Relaxed surfaces of Cu2BeSiS4 (I-4)

Miller indices refer to the conventional cell with roughly a = 5.2 Å, c = 9.9 Å. A slab's termination, or an adsorbate's site, needn't be the most stable one. Unless it was free, the lattice is the bulk crystal's, which may come from another functional.

A (110) slab (6 Be, 12 Cu, 24 S and 6 Si atoms), relaxed in r2SCAN+rVV10:
48
Lattice="7.2829 0 0 0 9.8922 0 0 0 25.0643" pbc="T T F"
S 5.073 1.454 6.921
S 1.404 6.353 7.058
Cu 6.385 9.848 7.653
Be 0.398 5.113 8.073
S 3.44 8.727 8.509
Si 5.268 2.355 8.758
S 7.209 3.415 8.797
Si 1.836 7.435 8.824
S 3.748 3.857 8.892
S 0.037 8.646 9.127
Cu 1.947 2.675 9.336
Cu 5.235 7.772 9.306
S 5.473 1.207 10.607
Cu 0.083 4.858 10.552
S 1.918 6.174 10.602
Cu 3.667 9.685 10.563
Be 3.628 4.897 10.694
Be 7.208 0.011 10.78
S 5.385 6.091 10.784
S 1.743 1.081 10.858
Si 1.824 2.407 12.536
Cu 5.461 2.455 12.522
S 3.539 3.688 12.453
Cu 1.821 7.401 12.543
Si 5.458 7.353 12.528
S 7.179 8.646 12.5
S 0.104 3.7 12.565
S 3.744 8.634 12.612
S 5.54 6.027 14.206
S 1.898 1.145 14.28
Be 0.075 4.957 14.285
Be 3.655 9.844 14.37
S 5.365 1.228 14.462
Cu 3.616 4.739 14.502
S 1.81 6.153 14.457
Cu 7.2 9.804 14.513
Cu 5.336 7.621 15.728
Cu 2.047 2.826 15.758
S 7.246 3.7 15.937
Si 5.446 2.489 16.24
S 3.535 8.803 16.173
Si 2.014 7.301 16.307
S 0.074 8.361 16.267
S 3.843 3.781 16.555
Be 6.885 0.167 16.991
Cu 0.898 4.902 17.412
S 5.879 1.406 18.007
S 2.209 6.401 18.143

A (110) slab (10 Be, 20 Cu, 40 S and 10 Si atoms), relaxed in r2SCAN+rVV10 with the first 28 atoms held:
80
Lattice="7.2829 0 0 0 9.8922 0 0 0 32.3472" pbc="T T F"
S 0.084 3.729 12.633
S 3.725 8.675 12.633
S 1.921 1.217 14.269
S 5.563 6.163 14.269
Cu 0 0 14.353
Be 3.641 0 14.353
S 5.361 1.217 14.437
Be 0 4.946 14.353
Cu 3.641 4.946 14.353
S 1.72 6.163 14.437
S 7.199 3.729 16.073
S 3.557 8.675 16.073
Cu 1.821 2.473 16.174
Si 5.462 2.473 16.174
Si 1.821 7.419 16.174
Cu 5.462 7.419 16.174
S 3.725 3.729 16.274
S 0.084 8.675 16.274
S 5.563 1.217 17.91
S 1.921 6.163 17.91
Be 0 0 17.994
Cu 3.641 0 17.994
Cu 0 4.946 17.994
Be 3.641 4.946 17.994
S 1.72 1.217 18.078
S 5.361 6.163 18.078
S 3.557 3.729 19.714
S 7.199 8.675 19.714
S 5.117 1.529 6.896
S 1.421 6.395 7.04
Cu 6.432 0.035 7.623
Be 0.427 5.12 8.017
S 3.44 8.769 8.517
Si 5.278 2.411 8.745
Si 1.834 7.478 8.817
S 7.202 3.496 8.868
S 3.752 3.908 8.866
S 0.03 8.689 9.097
Cu 1.953 2.731 9.33
Cu 5.232 7.813 9.326
S 5.467 1.25 10.59
Cu 0.053 4.922 10.641
S 1.913 6.211 10.587
Cu 3.656 9.729 10.577
Be 7.209 0.064 10.748
Be 3.625 4.951 10.668
S 5.374 6.143 10.815
S 1.742 1.144 10.86
S 3.545 3.751 12.418
S 7.184 8.69 12.447
Si 1.83 2.473 12.543
Cu 5.445 2.48 12.515
Cu 1.81 7.43 12.525
Si 5.462 7.422 12.547
Si 1.821 2.476 19.8
Cu 5.473 2.484 19.823
Cu 1.837 7.426 19.832
Si 5.453 7.419 19.804
S 0.098 3.744 19.9
S 3.738 8.697 19.929
S 1.908 1.197 21.532
S 5.541 6.09 21.487
Be 0.074 5.01 21.599
Be 3.658 0.005 21.679
Cu 7.23 9.868 21.706
S 5.37 1.265 21.76
Cu 3.626 4.783 21.771
S 1.816 6.196 21.757
Cu 2.051 2.867 23.021
Cu 5.33 7.677 23.017
S 7.253 3.742 23.25
Si 5.449 2.532 23.53
S 0.081 8.442 23.479
S 3.531 8.855 23.481
Si 2.005 7.357 23.602
S 3.842 3.823 23.83
Be 6.856 0.173 24.331
Cu 0.851 4.981 24.724
S 5.862 1.448 25.308
S 2.166 6.476 25.451
